Relaxed structures from a DFT study of an O vacancy near the interface of Al2O3 on GaN(0001)

They can include metastable forms and reference structures, such as a clean host or a free molecule. Learned potentials proposed many of the starting structures, and made any amorphous part.

A periodic cell (Al52Ga75H4N75O78, charge +1, net moment 1 μB), relaxed in r2SCAN:
284
Lattice="11.4785 0 0 -0.4415 11.47 0 -0.3313 -0.3754 23.6772" pbc="T T T"
N 2.54 3.998 0.037
N 0.802 10.091 0.033
N 8.758 2.465 0.125
N 7.882 5.501 0.057
N 6.55 0.177 0.234
N 0.346 1.692 0.188
N 10.968 4.783 0.167
N 4.762 6.271 0.193
N 1.698 7.061 0.249
N 6.972 8.559 0.156
N 3.919 9.369 0.201
N 10.056 7.837 0.288
N 9.166 10.901 0.274
Ga 5.17 1.483 0.677
Ga 2.167 2.198 0.693
Ga 7.371 3.743 0.696
Ga 4.317 4.468 0.748
Ga 2.554 10.633 0.74
Ga 10.489 3.002 0.797
Ga 1.254 5.238 0.801
Ga 9.588 6.013 0.824
Ga 6.571 6.756 0.788
Ga 3.491 7.577 0.829
Ga 0.354 8.357 0.828
Ga 5.683 9.834 0.835
Ga 10.975 11.342 0.794
Ga 8.309 0.736 0.856
Ga 8.695 9.094 0.88
N 5.192 1.443 2.664
N 2.118 2.204 2.664
N 10.508 2.97 2.737
N 7.401 3.729 2.687
N 4.311 4.486 2.708
N 1.241 5.258 2.739
N 6.538 6.785 2.741
N 2.551 10.627 2.7
N 10.958 11.38 2.733
N 8.292 0.695 2.78
N 9.617 6.012 2.762
N 3.445 7.561 2.759
N 0.359 8.329 2.762
N 8.724 9.094 2.8
N 5.657 9.855 2.766
Ga 3.437 0.94 3.339
Ga 5.643 3.216 3.34
Ga 6.512 0.183 3.37
Ga 0.363 1.698 3.362
Ga 8.732 2.483 3.382
Ga 2.558 3.972 3.365
Ga 10.952 4.749 3.388
Ga 7.845 5.498 3.374
Ga 4.769 6.267 3.36
Ga 1.68 7.04 3.386
Ga 10.057 7.803 3.378
Ga 6.96 8.567 3.41
Ga 3.877 9.357 3.364
Ga 0.803 10.118 3.381
Ga 9.183 10.884 3.39
N 6.517 0.17 5.32
N 3.426 0.936 5.301
N 0.351 1.696 5.321
N 8.741 2.464 5.338
N 5.64 3.222 5.302
N 2.543 3.977 5.323
N 10.944 4.743 5.339
N 7.846 5.509 5.325
N 4.759 6.276 5.314
N 1.661 7.034 5.331
N 10.044 7.795 5.321
N 3.871 9.345 5.311
N 0.789 10.114 5.318
N 9.183 10.873 5.335
N 6.959 8.575 5.353
Ga 5.191 1.442 5.942
Ga 4.31 4.495 5.945
Ga 3.432 7.556 5.938
Ga 0.33 8.325 5.92
Ga 2.555 10.618 5.946
Ga 11.387 -0.085 5.968
Ga 8.288 0.67 5.957
Ga 2.107 2.199 5.982
Ga 10.51 2.963 5.987
Ga 7.404 3.731 5.959
Ga 1.224 5.251 5.984
Ga 9.612 6.01 5.964
Ga 6.523 6.783 5.964
Ga 8.737 9.084 5.96
Ga 5.63 9.856 5.966
N 0.291 8.346 7.849
N -0.089 -0.092 7.922
N 8.289 0.648 7.91
N 5.184 1.44 7.89
N 7.406 3.727 7.912
N 4.297 4.503 7.899
N 9.608 5.995 7.92
N 6.525 6.791 7.917
N 3.417 7.552 7.885
N 8.741 9.081 7.909
N 5.62 9.856 7.921
N 2.554 10.606 7.891
N 2.099 2.193 7.954
N 10.513 2.954 7.955
N 1.211 5.248 7.956
Ga 6.51 0.179 8.544
Ga 3.435 0.902 8.543
Ga 8.729 2.431 8.528
Ga 5.624 3.226 8.499
Ga 4.744 6.294 8.524
Ga 1.63 7.075 8.522
Ga 10.036 7.777 8.529
Ga 6.971 8.593 8.521
Ga 0.798 10.098 8.521
Ga 0.337 1.659 8.609
Ga 2.55 3.985 8.583
Ga 10.922 4.745 8.619
Ga 7.843 5.514 8.562
Ga 3.851 9.319 8.556
Ga 9.189 10.86 8.562
N 5.62 3.235 10.438
N 6.483 0.208 10.501
N 3.433 0.857 10.499
N 8.714 2.404 10.464
N 7.833 5.511 10.535
N 4.755 6.309 10.463
N 10.093 7.723 10.505
N 7.017 8.627 10.461
N 3.857 9.288 10.511
N 0.85 9.992 10.481
N 9.222 10.848 10.518
N 0.335 1.584 10.617
N 2.581 3.938 10.567
N 10.883 4.698 10.61
Ga 0.489 8.107 10.79
Ga 7.395 3.695 11.017
Ga 5.646 9.869 11.045
Ga 5.151 1.49 11.105
Ga 2.133 2.122 11.105
Ga 10.441 2.874 11.127
Ga 4.362 4.537 11.081
Ga 6.521 6.84 11.085
Ga 8.811 9.072 11.102
Ga 8.28 0.625 11.182
Ga 2.57 10.552 11.193
Ga -0.49 11.178 11.241
Ga 1.182 5.087 11.312
Ga 9.57 5.994 11.279
Ga 3.448 7.532 11.252
N 1.667 6.895 11.572
H 8.261 0.531 12.716
O 7.291 3.359 12.847
O 4.737 2.018 12.917
O 0.994 4.154 12.94
O 6.712 7.308 12.861
O 9.147 8.953 12.948
O 5.484 9.961 12.881
O 1.99 1.762 12.98
O 10.274 2.622 13.046
O 4.774 4.781 12.952
O 4.051 7.556 13
O -0.169 10.542 13.027
O 2.677 10.714 13.114
O 9.216 6.144 13.168
Al 0.49 2.451 13.701
Al 5.651 3.377 13.743
Al 8.252 7.628 13.707
Al 5.475 8.344 13.826
Al 8.665 2.89 13.894
Al 4.282 10.73 13.942
Al 4.126 6.097 13.956
Al 3.356 2 14.132
Al 10.434 9.4 14.221
Al 1.168 11.104 14.234
Al 1.26 4.776 14.51
O 0.246 0.933 14.757
O 8.521 1.348 14.801
Al 9.535 5.744 14.94
O 2.592 5.849 14.863
O 7.049 8.602 14.852
O 5.372 0.571 14.965
O 4.151 3.38 15.006
O 4.498 9.395 15.036
O 9.009 4.056 15.125
O 5.171 6.804 15.134
O 9.698 7.741 15.115
O 6.68 3.037 15.209
O 1.316 3.122 15.21
O -0.193 5.369 15.19
O 0.598 9.633 15.227
O 2.925 0.664 15.273
Al 10.062 0.66 15.346
O 9.359 10.402 15.29
Al 6.893 1.216 15.597
O 7.626 6.005 15.667
Al 7.885 9.708 15.964
Al 6.548 7.326 16.172
Al 7.5 4.29 16.251
Al 2.498 6.539 16.521
O 7.066 11.102 16.532
Al 4.353 0.851 16.562
O 10.403 1.702 16.713
Al 0.712 2.175 16.673
Al 4.302 3.91 16.723
O 2.681 8.264 16.659
Al 4.154 9.178 16.698
Al 0.938 8.891 16.869
Al -0.126 5.338 16.98
O 9.707 5.967 17.049
Al 9.569 7.729 17.013
O 0.819 6.823 17.052
O 7.937 8.356 17.117
O 6.055 1.488 17.203
O 5.908 4.525 17.328
O 3.739 2.378 17.407
O 5.366 8.047 17.396
O 0.344 3.742 17.541
O 3.187 5.197 17.452
O 10.704 8.979 17.462
O 3.989 10.76 17.485
O 8.534 3.898 17.748
O 1.417 1.254 17.973
Al 9.489 2.476 17.995
Al 7.057 0.399 18.068
O 1.552 9.759 18.437
O 8.501 1.16 18.647
Al 9.045 5.463 18.736
Al 1.528 -0.073 19.115
O 9.673 7.31 19.123
Al 5.092 7.676 19.105
Al 3.479 2.354 19.172
Al 5.929 4.661 19.152
Al 10.241 9.296 19.177
O 10.775 5.06 19.296
O 5.889 10.837 19.282
O -0.635 11.017 19.344
O 10.552 2.259 19.41
Al 0.346 3.511 19.394
Al 2.947 5.326 19.412
O 4.674 6 19.415
O 3.752 8.803 19.417
O 8.662 10.169 19.372
Al 4.082 10.641 19.384
O 2.205 3.628 19.484
O 1.693 6.632 19.528
O 3.378 0.585 19.571
Al 9.864 0.516 19.654
O 4.947 3.275 19.713
O 7.538 5.238 19.712
Al 1.954 8.443 19.68
Al -0.183 6.713 19.872
Al 7.101 9.73 19.89
O 6.515 8.126 19.958
O 0.137 8.518 20.118
O 1.596 -0.295 21.12
O 0.509 3.662 21.294
O 3.081 5.148 21.321
O 3.982 10.617 21.323
O 9.345 0.664 21.39
O 6.775 2.078 21.359
O 3.445 2.276 21.478
O 2.059 8.647 21.495
Al 5.31 2.96 21.614
O 8.982 3.878 21.579
O 5.832 4.788 21.588
O 10.764 6.291 21.566
Al 3.161 0.442 21.676
Al 7.611 5.149 21.691
O 8.017 6.93 21.74
O 4.84 7.646 21.741
O 10.017 9.27 21.726
O 7.235 9.791 21.657
Al 2.246 3.643 21.808
Al 0.49 9.6 21.768
Al 8.379 2.148 21.924
Al 6.64 8.09 21.902
Al 10.609 4.519 21.997
Al 4.501 5.904 22.02
Al 3.677 9.004 22.033
Al 9.625 7.534 22.14
Al 8.773 10.504 22.132
H -0.016 1.298 22.844
H 6.259 -0.23 22.89
H 1.378 6.715 22.907
N 3.103 0.519 23.639
N 5.277 2.866 23.653

A periodic cell (Al52Ga75H4N75O78), relaxed in r2SCAN:
284
Lattice="11.4785 0 0 -0.4415 11.47 0 -0.3313 -0.3754 23.6772" pbc="T T T"
N 7.856 5.501 0.046
N 0.793 10.086 0.04
N 8.738 2.46 0.121
N 2.527 4.004 0.054
N 10.948 4.788 0.117
N 6.537 0.173 0.231
N 0.335 1.688 0.187
N 4.746 6.267 0.179
N 6.958 8.558 0.154
N 3.899 9.363 0.188
N 1.682 7.063 0.251
N 10.036 7.837 0.31
N 9.15 10.894 0.292
Ga 5.155 1.481 0.672
Ga 2.159 2.198 0.69
Ga 7.35 3.74 0.68
Ga 4.306 4.467 0.745
Ga 2.543 10.627 0.747
Ga 10.478 3.012 0.768
Ga 1.225 5.239 0.785
Ga 9.575 6.003 0.807
Ga 6.552 6.754 0.778
Ga 3.478 7.573 0.824
Ga 0.341 8.356 0.837
Ga 5.663 9.83 0.826
Ga 10.966 11.339 0.797
Ga 8.295 0.735 0.857
Ga 8.677 9.09 0.895
N 5.189 1.443 2.662
N 2.119 2.204 2.663
N 10.51 2.973 2.719
N 7.399 3.731 2.675
N 4.312 4.491 2.708
N 1.235 5.264 2.732
N 6.536 6.791 2.735
N 2.546 10.625 2.709
N 10.96 11.376 2.737
N 8.291 0.694 2.781
N 9.618 6.016 2.755
N 3.443 7.566 2.758
N 0.361 8.332 2.769
N 8.726 9.096 2.814
N 5.651 9.858 2.762
Ga 3.436 0.939 3.343
Ga 5.643 3.216 3.332
Ga 6.511 0.187 3.37
Ga 0.364 1.698 3.355
Ga 8.733 2.488 3.365
Ga 2.555 3.977 3.354
Ga 10.952 4.751 3.381
Ga 7.845 5.501 3.36
Ga 4.768 6.273 3.357
Ga 1.68 7.044 3.39
Ga 10.065 7.806 3.388
Ga 6.959 8.572 3.408
Ga 3.873 9.36 3.375
Ga 0.802 10.115 3.402
Ga 9.188 10.889 3.4
N 6.53 0.181 5.319
N 3.434 0.935 5.303
N 0.365 1.69 5.313
N 8.752 2.47 5.318
N 5.654 3.223 5.293
N 2.555 3.982 5.312
N 10.959 4.748 5.334
N 7.86 5.516 5.31
N 4.772 6.29 5.31
N 1.68 7.043 5.335
N 10.077 7.81 5.337
N 6.977 8.588 5.348
N 3.877 9.359 5.326
N 0.798 10.108 5.344
N 9.202 10.885 5.346
Ga 5.196 1.447 5.949
Ga 7.419 3.735 5.946
Ga 4.327 4.5 5.926
Ga 6.543 6.795 5.948
Ga -0.069 -0.085 5.999
Ga 8.303 0.683 5.957
Ga 2.119 2.204 5.976
Ga 10.523 2.958 5.964
Ga 1.244 5.261 5.978
Ga 9.625 6.024 5.954
Ga 3.447 7.567 5.953
Ga 0.362 8.323 5.982
Ga 8.759 9.095 5.967
Ga 5.646 9.868 5.962
Ga 2.555 10.629 5.982
N 8.316 0.671 7.908
N 5.188 1.448 7.896
N 2.118 2.208 7.939
N 10.538 2.94 7.918
N 7.433 3.734 7.895
N 4.333 4.514 7.871
N 1.246 5.263 7.942
N 9.628 6.021 7.902
N 6.564 6.813 7.893
N 3.453 7.575 7.901
N 0.374 8.316 7.929
N 8.784 9.099 7.915
N 5.652 9.877 7.909
N 2.547 10.627 7.933
N -0.047 -0.097 7.959
Ga 6.535 0.203 8.54
Ga 8.762 2.452 8.537
Ga 5.652 3.233 8.498
Ga 2.592 3.988 8.55
Ga 10.936 4.737 8.531
Ga 7.863 5.521 8.536
Ga 4.793 6.302 8.495
Ga 7.004 8.614 8.512
Ga 3.881 9.365 8.546
Ga 3.434 0.93 8.591
Ga 0.372 1.675 8.627
Ga 1.7 7.062 8.576
Ga 10.094 7.799 8.559
Ga 0.81 10.07 8.642
Ga 9.217 10.885 8.573
N 5.654 3.252 10.421
N 4.832 6.323 10.42
N 6.523 0.248 10.481
N 3.409 0.929 10.55
N 8.77 2.453 10.476
N 2.628 3.996 10.521
N 10.913 4.726 10.482
N 7.842 5.515 10.51
N 1.739 7.039 10.541
N 10.089 7.766 10.501
N 7.028 8.664 10.451
N 3.88 9.385 10.489
N 9.249 10.896 10.526
N 0.375 1.657 10.627
N 0.818 10.002 10.616
Ga 7.412 3.703 11.047
Ga 1.249 5.24 11
Ga 5.667 9.924 11.033
Ga 5.178 1.51 11.139
Ga 4.414 4.562 11.079
Ga 9.585 6.007 11.115
Ga 6.566 6.867 11.076
Ga 3.523 7.588 11.091
Ga 8.82 9.116 11.075
Ga 8.306 0.673 11.171
Ga 2.148 2.237 11.217
Ga 10.5 2.941 11.154
Ga 2.555 10.611 11.231
Ga -0.029 -0.171 11.274
Ga 0.36 8.195 11.396
H 8.338 0.626 12.706
O 0.832 5.144 12.796
O 6.808 7.326 12.849
O 4.885 1.858 12.919
O 7.339 3.392 12.875
O 4.809 4.743 12.926
O 4.034 7.513 12.863
O 9.196 9.039 12.942
O 5.459 9.984 12.86
O 1.853 2.576 13.046
O 10.395 3.019 13.103
O 9.475 6.216 13.103
O 2.616 10.832 13.132
O -0.203 10.873 13.121
Al -0.126 6.47 13.511
Al 5.598 3.264 13.74
Al 8.32 7.715 13.697
Al 0.498 3.701 13.823
Al 5.425 8.361 13.793
Al 8.726 2.899 13.888
Al 4.085 6.071 13.912
Al 4.272 10.872 13.893
Al 10.547 9.526 14.104
Al 1.2 11.182 14.383
Al 2.786 2.438 14.561
O 8.635 1.33 14.764
O 2.609 5.926 14.775
O 7.065 8.637 14.845
O -0.35 5.243 14.89
O 4.376 9.422 14.947
O 5.504 0.477 15.035
O 4.15 3.481 15.019
O 5.211 6.875 15.006
O 9.626 7.565 15.127
O 6.641 2.958 15.218
O 8.911 3.988 15.217
Al 9.303 5.679 15.153
O 0.653 9.572 15.168
O 0.428 0.762 15.298
O 2.987 0.787 15.26
O 9.42 10.338 15.276
Al 10.143 0.604 15.43
O 1.319 3.169 15.366
Al 6.998 1.18 15.599
O 7.549 5.926 15.779
Al 7.953 9.678 15.984
Al 6.53 7.345 16.134
Al 7.377 4.182 16.325
Al 2.481 6.505 16.368
Al 4.46 0.875 16.506
Al 4.115 9.19 16.628
O 7.217 11.112 16.584
Al 0.633 2.06 16.69
Al 4.253 3.972 16.729
Al -0.023 5.2 16.657
O 2.668 8.229 16.731
O 10.302 1.64 16.833
O 0.769 6.756 16.806
Al 0.939 8.839 16.814
O 9.794 5.822 17.014
Al 9.585 7.609 17.107
O 7.96 8.3 17.108
O 6.124 1.476 17.219
O 3.767 2.379 17.332
O 5.348 8.068 17.346
O 5.85 4.505 17.371
O 3.138 5.225 17.443
O 10.711 8.92 17.422
O 3.984 10.768 17.455
O 0.171 3.713 17.555
O 8.451 3.851 17.802
Al 7.085 0.378 18.096
Al 9.444 2.469 18.082
O 1.469 1.429 18.171
O 1.509 9.781 18.419
Al 9.04 5.358 18.745
O 8.456 1.165 18.777
Al 3.309 2.322 19.039
O 9.661 7.205 19.019
Al 5.06 7.677 19.054
Al 10.288 9.363 19.102
Al 1.541 -0.054 19.157
Al 5.861 4.637 19.203
O 5.89 10.784 19.267
O -0.637 11.063 19.284
Al 0.31 3.481 19.398
O 2.152 3.676 19.448
Al 2.891 5.345 19.367
O 4.625 6.012 19.411
O 1.608 6.64 19.45
O 3.722 8.799 19.414
O 8.684 10.13 19.372
Al 4.078 10.631 19.358
O 10.515 2.238 19.487
O 10.661 4.956 19.529
O 3.38 0.571 19.584
Al 1.911 8.444 19.641
Al 9.854 0.519 19.697
O 4.83 3.249 19.699
O 7.499 5.216 19.722
Al -0.237 6.678 19.863
O 6.483 8.097 19.939
Al 7.112 9.684 19.87
O 0.075 8.516 20.088
O 1.572 -0.308 21.12
O 0.509 3.604 21.324
O 3.022 5.171 21.312
O 3.963 10.605 21.323
O 9.326 0.639 21.424
O 6.729 2.064 21.357
O 3.395 2.267 21.529
O 2.021 8.628 21.466
Al 5.242 2.93 21.57
O 8.936 3.861 21.589
O 5.786 4.771 21.55
O 10.772 6.338 21.594
O 7.235 9.762 21.639
Al 3.148 0.438 21.673
Al 7.58 5.137 21.669
O 8.009 6.926 21.733
O 4.821 7.641 21.747
Al 2.227 3.645 21.824
O 10.015 9.271 21.765
Al 0.464 9.583 21.774
Al 8.339 2.137 21.918
Al 10.588 4.523 21.904
Al 6.618 8.073 21.894
Al 4.463 5.899 21.997
Al 3.645 8.991 22.011
Al 9.609 7.54 22.168
Al 8.755 10.484 22.153
H -0.019 1.296 22.843
H 6.243 -0.231 22.888
H 1.353 6.72 22.908
N 3.088 0.507 23.645
N 5.256 2.862 23.649

A periodic cell (Al52Ga75H4N75O78, charge +2), relaxed in HSE06:
284
Lattice="11.4785 0 0 -0.4415 11.47 0 -0.3313 -0.3754 23.6772" pbc="T T T"
N 2.535 4 0.037
N 0.801 10.091 0.044
N 8.758 2.468 0.13
N 7.881 5.506 0.064
N 6.55 0.177 0.24
N 0.344 1.691 0.2
N 10.966 4.788 0.176
N 4.76 6.275 0.198
N 6.972 8.563 0.161
N 3.916 9.37 0.205
N 1.696 7.063 0.261
N 10.057 7.838 0.289
N 9.168 10.903 0.271
Ga 5.171 1.483 0.673
Ga 2.167 2.2 0.692
Ga 7.37 3.746 0.692
Ga 4.314 4.471 0.744
Ga 2.552 10.632 0.747
Ga 10.489 3.004 0.799
Ga 1.255 5.241 0.807
Ga 9.587 6.02 0.83
Ga 6.569 6.76 0.787
Ga 3.489 7.579 0.835
Ga 0.353 8.357 0.836
Ga 5.681 9.834 0.836
Ga 10.975 11.34 0.801
Ga 8.31 0.735 0.854
Ga 8.698 9.096 0.88
N 5.197 1.441 2.663
N 2.124 2.202 2.667
N 10.513 2.969 2.741
N 7.407 3.728 2.686
N 4.315 4.485 2.709
N 1.246 5.258 2.75
N 6.543 6.785 2.744
N 2.552 10.62 2.714
N 10.966 11.371 2.745
N 8.299 0.691 2.78
N 9.625 6.017 2.773
N 3.447 7.558 2.77
N 0.366 8.324 2.775
N 8.737 9.088 2.807
N 5.662 9.852 2.77
Ga 3.443 0.937 3.332
Ga 5.649 3.214 3.328
Ga 6.519 0.182 3.362
Ga 0.369 1.694 3.356
Ga 8.736 2.481 3.375
Ga 2.563 3.969 3.361
Ga 10.958 4.747 3.387
Ga 7.851 5.497 3.367
Ga 4.774 6.266 3.357
Ga 1.685 7.038 3.398
Ga 10.072 7.805 3.396
Ga 6.97 8.565 3.404
Ga 3.884 9.351 3.367
Ga 0.806 10.105 3.399
Ga 9.189 10.882 3.389
N 6.529 0.167 5.315
N 3.438 0.929 5.296
N 0.361 1.685 5.318
N 8.75 2.459 5.334
N 5.653 3.217 5.294
N 2.553 3.969 5.325
N 10.956 4.737 5.345
N 7.861 5.506 5.322
N 4.771 6.274 5.319
N 3.885 9.334 5.322
N 9.192 10.868 5.339
N 1.676 7.024 5.356
N 10.078 7.796 5.356
N 6.979 8.572 5.351
N 0.796 10.087 5.354
Ga 8.298 0.667 5.948
Ga 5.203 1.438 5.928
Ga 7.415 3.728 5.945
Ga 4.324 4.487 5.926
Ga 6.541 6.781 5.949
Ga 3.447 7.548 5.947
Ga 2.571 10.615 5.935
Ga -0.084 -0.092 5.962
Ga 2.117 2.188 5.966
Ga 10.519 2.953 5.973
Ga 1.235 5.238 5.981
Ga 9.623 6.006 5.959
Ga 0.361 8.3 5.987
Ga 8.753 9.082 5.958
Ga 5.649 9.854 5.951
N -0.076 -0.106 7.922
N 8.303 0.644 7.906
N 5.201 1.436 7.881
N 2.109 2.176 7.943
N 10.524 2.941 7.946
N 7.421 3.727 7.902
N 4.316 4.494 7.881
N 9.622 5.995 7.921
N 6.552 6.792 7.905
N 3.436 7.54 7.915
N 8.769 9.075 7.917
N 5.644 9.855 7.909
N 2.574 10.605 7.883
N 1.224 5.222 7.965
N 0.369 8.28 7.986
Ga 6.526 0.178 8.534
Ga 3.455 0.902 8.528
Ga 8.737 2.428 8.513
Ga 5.642 3.22 8.482
Ga 4.785 6.276 8.497
Ga 10.043 7.766 8.539
Ga 6.988 8.593 8.511
Ga 3.879 9.331 8.527
Ga 0.826 10.108 8.504
Ga 0.348 1.652 8.599
Ga 2.578 3.957 8.55
Ga 10.918 4.729 8.594
Ga 7.857 5.509 8.551
Ga 1.709 6.982 8.562
Ga 9.199 10.859 8.56
N 8.721 2.419 10.449
N 5.632 3.239 10.422
N 4.791 6.295 10.433
N 6.495 0.216 10.496
N 3.446 0.875 10.485
N 2.602 3.942 10.529
N 7.843 5.517 10.526
N 10.068 7.742 10.54
N 7.01 8.635 10.452
N 3.869 9.322 10.479
N 0.864 10.057 10.47
N 9.225 10.855 10.518
N 0.338 1.601 10.62
N 10.872 4.716 10.584
N 1.695 6.937 10.659
Ga 0.371 8.275 10.817
Ga 7.399 3.702 11.007
Ga 5.651 9.885 11.038
Ga 5.166 1.5 11.094
Ga 2.146 2.142 11.084
Ga 10.44 2.896 11.113
Ga 4.378 4.534 11.066
Ga 6.534 6.842 11.068
Ga 3.503 7.55 11.125
Ga 8.773 9.098 11.121
Ga 8.287 0.648 11.168
Ga 1.19 5.093 11.181
Ga 2.593 10.584 11.178
Ga -0.499 11.209 11.244
Ga 9.558 5.994 11.296
H 8.283 0.568 12.709
O 7.285 3.377 12.836
O 6.636 7.312 12.845
O 4.754 2.015 12.903
O 1.029 4.338 12.892
O 4.746 4.772 12.939
O 3.886 7.5 12.937
O 5.402 9.932 12.866
O 2.009 1.883 12.952
O 10.278 2.706 13.03
O 9.076 8.955 12.958
O -0.162 10.409 12.978
O 2.64 10.748 13.094
O 9.179 6.171 13.17
Al 0.476 2.449 13.678
Al 5.644 3.382 13.733
Al 8.174 7.63 13.71
Al 5.376 8.321 13.809
Al 8.653 2.921 13.891
Al 4.066 6.069 13.942
Al 4.237 10.735 13.943
Al 3.373 1.987 14.113
Al 10.381 9.375 14.236
Al 1.126 11.06 14.224
Al 1.21 4.794 14.522
O 0.196 0.883 14.585
O 8.518 1.375 14.792
O 6.986 8.614 14.833
O 2.552 5.851 14.887
O 5.34 0.577 14.952
O 4.133 3.38 14.999
Al 9.497 5.782 14.958
O 4.409 9.383 15.016
O 8.978 4.089 15.117
O 5.122 6.838 15.069
O 9.651 7.761 15.123
O 6.666 3.043 15.194
O 1.227 3.126 15.186
O -0.23 5.402 15.208
O 0.561 9.621 15.232
O 2.89 0.666 15.251
Al 10.063 0.67 15.306
O 9.33 10.418 15.273
Al 6.875 1.222 15.578
O 7.571 6.021 15.643
Al 7.855 9.711 15.933
Al 6.5 7.345 16.146
Al 7.478 4.302 16.243
O 7.035 11.108 16.49
Al 4.338 0.854 16.559
Al 2.454 6.536 16.55
O 10.453 1.716 16.663
Al 0.731 2.238 16.724
Al 4.289 3.909 16.724
O 2.638 8.261 16.669
Al 4.108 9.176 16.695
Al 0.9 8.892 16.883
Al -0.176 5.365 17.005
O 9.648 5.98 17.035
O 0.776 6.84 17.076
Al 9.522 7.747 17.061
O 7.888 8.374 17.098
O 6.039 1.486 17.183
O 5.892 4.526 17.324
O 3.722 2.378 17.402
O 5.319 8.033 17.374
O 0.353 3.783 17.549
O 3.173 5.196 17.455
O 10.667 9.004 17.464
O 3.971 10.762 17.475
O 8.529 3.889 17.728
Al 9.496 2.47 17.948
Al 7.049 0.393 18.037
O 1.418 1.295 18.012
O 1.526 9.77 18.439
O 8.516 1.142 18.581
Al 9.018 5.453 18.729
Al 1.522 -0.061 19.131
O 9.654 7.32 19.092
Al 5.075 7.686 19.098
Al 3.455 2.357 19.172
Al 5.909 4.666 19.155
Al 10.241 9.328 19.183
O 10.759 5.081 19.261
O 5.884 10.845 19.264
O -0.643 11.044 19.348
O 10.533 2.277 19.382
Al 0.33 3.53 19.403
Al 2.938 5.333 19.424
O 4.662 6.01 19.412
O 3.737 8.814 19.408
O 8.658 10.18 19.393
Al 4.075 10.646 19.382
O 2.191 3.639 19.499
O 1.683 6.642 19.528
Al 9.848 0.532 19.648
O 3.372 0.587 19.571
O 4.923 3.285 19.712
O 7.524 5.231 19.706
Al 1.94 8.452 19.68
Al -0.203 6.727 19.856
Al 7.091 9.744 19.895
O 6.494 8.145 19.954
O 0.121 8.523 20.115
O 1.592 -0.293 21.124
O 0.493 3.682 21.291
O 3.077 5.154 21.326
O 3.974 10.618 21.32
O 9.328 0.677 21.381
O 6.77 2.104 21.359
O 3.434 2.276 21.481
O 10.741 6.295 21.548
O 2.047 8.654 21.493
Al 5.3 2.97 21.614
O 8.976 3.889 21.588
O 5.824 4.797 21.588
Al 3.156 0.442 21.68
Al 7.603 5.153 21.697
O 8.006 6.937 21.737
O 4.833 7.653 21.746
O 10.017 9.275 21.732
O 7.23 9.796 21.659
Al 2.238 3.65 21.802
Al 0.486 9.606 21.777
Al 8.37 2.161 21.931
Al 6.631 8.096 21.904
Al 10.597 4.533 22.008
Al 4.496 5.911 22.025
Al 3.666 9.008 22.034
Al 9.615 7.54 22.142
Al 8.77 10.51 22.125
H 6.262 -0.237 22.899
H -0.021 1.294 22.859
H 1.377 6.719 22.921
N 3.101 0.518 23.646
N 5.273 2.869 23.657
